Relaxed surfaces of CuNb3O8 (P21/c)

Miller indices refer to the conventional cell with roughly a = 7.5 Å, b = 5.1 Å, c = 15.4 Å, beta = 107.1°. A slab's termination, or an adsorbate's site, needn't be the most stable one. Unless it was free, the lattice is the bulk crystal's, which may come from another functional.

A (001) slab with CO added as an adsorbate (1 C, 4 Cu, 12 Nb and 33 O atoms), relaxed in r2SCAN with the first 14 atoms held:
50
Lattice="5.0468 0 0 0 7.5228 0 0 0 30.529" pbc="T T F"
O 1.829 6.994 6.055
O 4.63 0.9 7.38
Nb 1.223 7.374 7.589
O 2.068 1.722 8.007
O 0.191 5.765 8.095
Cu 1.098 3.212 8.706
O 4.209 3.387 8.816
Nb 3.731 1.532 8.899
O 2.844 6.924 8.859
Nb 3.847 5.332 9.286
O 0.277 0.633 9.894
O 2.072 4.449 9.885
O 2.881 1.587 10.801
O 4.641 5.452 10.904
Nb 1.29 0.635 11.496
O 0.354 2.832 11.727
Nb 1.359 4.466 11.671
O 1.976 6.459 11.732
O 2.898 3.882 12.535
O 4.706 0.419 12.59
Nb 3.794 2.121 12.864
Cu 3.783 6.134 12.908
O 2.122 1.333 13.283
O 0.527 5.055 13.465
O 4.478 2.478 14.56
O 2.895 6.198 14.727
Cu 1.231 1.394 15.09
Nb 1.23 5.409 15.159
O 0.303 7.106 15.423
O 2.133 3.645 15.502
O 3.051 1.083 16.31
O 4.673 4.691 16.295
Nb 3.669 3.077 16.376
Nb 3.722 6.896 16.515
O 0.402 2.064 17.087
O 2.12 5.918 17.18
O 4.732 6.859 18.104
O 2.969 3.133 18.182
Nb 1.212 2.159 18.698
O 2.21 0.594 19.103
Nb 1.259 5.862 19.061
O 0.645 4.082 19.2
O 4.858 1.67 19.878
O 2.908 5.747 19.894
Cu 3.753 3.579 20.001
Nb 3.798 0.031 20.344
O 0.38 6.529 20.592
C 3.203 3.555 21.725
O 3.203 0.433 21.887
O 2.846 3.577 22.796

A (001) slab with CO added as an adsorbate (1 C, 4 Cu, 12 Nb and 33 O atoms), relaxed in r2SCAN with the first 14 atoms held:
50
Lattice="5.0468 0 0 0 7.5228 0 0 0 30.529" pbc="T T F"
O 1.829 6.994 6.055
O 4.63 0.9 7.38
Nb 1.223 7.374 7.589
O 2.068 1.722 8.007
O 0.191 5.765 8.095
Cu 1.098 3.212 8.706
O 4.209 3.387 8.816
Nb 3.731 1.532 8.899
O 2.844 6.924 8.859
Nb 3.847 5.332 9.286
O 0.277 0.633 9.894
O 2.072 4.449 9.885
O 2.881 1.587 10.801
O 4.641 5.452 10.904
Nb 1.283 0.638 11.496
O 0.37 2.828 11.725
Nb 1.35 4.468 11.668
O 1.99 6.469 11.724
O 2.91 3.9 12.522
O 4.701 0.433 12.586
Nb 3.782 2.128 12.871
Cu 3.829 6.116 12.913
O 2.125 1.334 13.296
O 0.544 5.057 13.472
O 4.486 2.481 14.563
O 2.922 6.199 14.721
Cu 1.216 1.417 15.094
Nb 1.272 5.404 15.161
O 0.335 7.097 15.431
O 2.148 3.63 15.528
O 3.059 1.074 16.326
O 4.683 4.698 16.306
Nb 3.705 3.077 16.392
Nb 3.759 6.896 16.519
O 0.423 2.063 17.084
O 2.147 5.921 17.181
O 4.768 6.861 18.109
O 3.004 3.122 18.202
Nb 1.243 2.155 18.698
O 2.237 0.586 19.1
Nb 1.296 5.862 19.061
O 0.687 4.079 19.191
O 4.888 1.667 19.874
O 2.953 5.741 19.884
Cu 3.778 3.599 20.02
Nb 3.833 0.028 20.344
O 0.421 6.534 20.593
C 3.31 3.579 21.764
O 3.235 0.426 21.887
O 3.027 3.633 22.856

A (001) slab with H2O added as an adsorbate (4 Cu, 2 H, 12 Nb and 33 O atoms), relaxed in r2SCAN with the first 14 atoms held:
51
Lattice="5.0468 0 0 0 7.5228 0 0 0 30.529" pbc="T T F"
O 1.829 6.994 6.055
O 4.63 0.9 7.38
Nb 1.223 7.374 7.589
O 2.068 1.722 8.007
O 0.191 5.765 8.095
Cu 1.098 3.212 8.706
O 4.209 3.387 8.816
Nb 3.731 1.532 8.899
O 2.844 6.924 8.859
Nb 3.847 5.332 9.286
O 0.277 0.633 9.894
O 2.072 4.449 9.885
O 2.881 1.587 10.801
O 4.641 5.452 10.904
Nb 1.283 0.64 11.5
O 0.368 2.831 11.726
Nb 1.349 4.47 11.665
O 1.991 6.469 11.73
O 2.903 3.899 12.525
O 4.7 0.432 12.585
Nb 3.783 2.127 12.879
Cu 3.808 6.124 12.914
O 2.129 1.336 13.293
O 0.513 5.071 13.468
O 4.51 2.45 14.566
O 2.878 6.209 14.729
Cu 1.22 1.43 15.151
Nb 1.255 5.31 15.162
O 2.133 3.626 15.467
O 0.335 7.11 15.492
O 3.016 1.051 16.269
O 4.63 4.735 16.287
Nb 3.742 3.038 16.423
Nb 3.749 6.897 16.446
O 2.089 5.9 17.201
O 0.333 2.177 17.262
O 2.842 3.095 18.061
O 4.612 6.886 18.209
Nb 1.21 2.187 18.925
Nb 1.221 5.906 18.964
O 2.114 0.523 19.09
O 0.486 4.212 19.142
O 4.682 1.631 19.882
Cu 3.721 3.813 19.873
O 2.843 5.691 19.962
Nb 3.798 7.46 20.268
O 0.307 6.552 20.642
O 2.124 2.833 20.732
H 1.607 3.474 21.232
H 2.582 1.36 21.843
O 3.048 0.499 21.884

A (001) slab with H2O added as an adsorbate (4 Cu, 2 H, 12 Nb and 33 O atoms), relaxed in r2SCAN with the first 14 atoms held:
51
Lattice="5.0468 0 0 0 7.5228 0 0 0 30.529" pbc="T T F"
O 1.829 6.994 6.055
O 4.63 0.9 7.38
Nb 1.223 7.374 7.589
O 2.068 1.722 8.007
O 0.191 5.765 8.095
Cu 1.098 3.212 8.706
O 4.209 3.387 8.816
Nb 3.731 1.532 8.899
O 2.844 6.924 8.859
Nb 3.847 5.332 9.286
O 0.277 0.633 9.894
O 2.072 4.449 9.885
O 2.881 1.587 10.801
O 4.641 5.452 10.904
Nb 1.281 0.638 11.499
O 0.368 2.83 11.723
Nb 1.348 4.47 11.666
O 1.991 6.469 11.728
O 2.905 3.9 12.523
O 4.698 0.429 12.582
Nb 3.778 2.125 12.866
Cu 3.81 6.121 12.919
O 2.124 1.336 13.293
O 0.525 5.069 13.47
O 4.504 2.46 14.555
O 2.892 6.203 14.731
Cu 1.211 1.425 15.134
Nb 1.246 5.378 15.165
O 2.126 3.638 15.493
O 0.331 7.108 15.465
O 3.027 1.062 16.277
O 4.644 4.721 16.293
Nb 3.699 3.057 16.375
Nb 3.738 6.9 16.494
O 0.37 2.138 17.195
O 2.121 5.942 17.223
O 2.909 3.084 18.103
O 4.682 6.898 18.16
Nb 1.178 2.217 18.836
O 2.141 0.576 19.139
Nb 1.244 5.997 19.062
O 0.672 4.199 19.158
Cu 3.782 4.226 19.437
O 4.739 1.719 19.889
O 2.869 5.791 20.05
Nb 3.775 0.09 20.39
O 0.341 6.609 20.654
O 2.138 2.837 20.912
H 1.584 3.425 21.436
H 2.442 2.087 21.496
O 3.129 0.614 21.911

A (001) slab (4 Cu, 12 Nb and 32 O atoms), relaxed in r2SCAN with the first 14 atoms held:
48
Lattice="5.0468 0 0 0 7.5228 0 0 0 30.529" pbc="T T F"
O 1.829 6.994 6.055
O 4.63 0.9 7.38
Nb 1.223 7.374 7.589
O 2.068 1.722 8.007
O 0.191 5.765 8.095
Cu 1.098 3.212 8.706
O 4.209 3.387 8.816
Nb 3.731 1.532 8.899
O 2.844 6.924 8.859
Nb 3.847 5.332 9.286
O 0.277 0.633 9.894
O 2.072 4.449 9.885
O 2.881 1.587 10.801
O 4.641 5.452 10.904
Nb 1.282 0.635 11.497
O 0.368 2.829 11.723
Nb 1.349 4.47 11.668
O 1.993 6.468 11.725
O 2.908 3.9 12.521
O 4.698 0.428 12.581
Nb 3.778 2.125 12.859
Cu 3.822 6.117 12.929
O 2.122 1.334 13.29
O 0.541 5.065 13.474
O 4.491 2.466 14.555
O 2.911 6.197 14.738
Cu 1.211 1.412 15.099
Nb 1.256 5.406 15.169
O 0.335 7.102 15.447
O 2.124 3.63 15.508
O 3.04 1.061 16.304
O 4.664 4.702 16.305
Nb 3.684 3.06 16.361
Nb 3.752 6.895 16.532
O 0.392 2.078 17.123
O 2.152 5.942 17.227
O 2.96 3.081 18.144
O 4.756 6.896 18.137
Nb 1.187 2.195 18.742
Nb 1.305 5.993 19.129
O 2.192 0.605 19.168
O 0.821 4.14 19.212
Cu 3.934 4.315 19.325
O 4.845 1.762 19.935
O 2.967 5.806 20.02
Nb 3.813 0.152 20.438
O 0.407 6.626 20.648
O 3.208 0.532 21.973
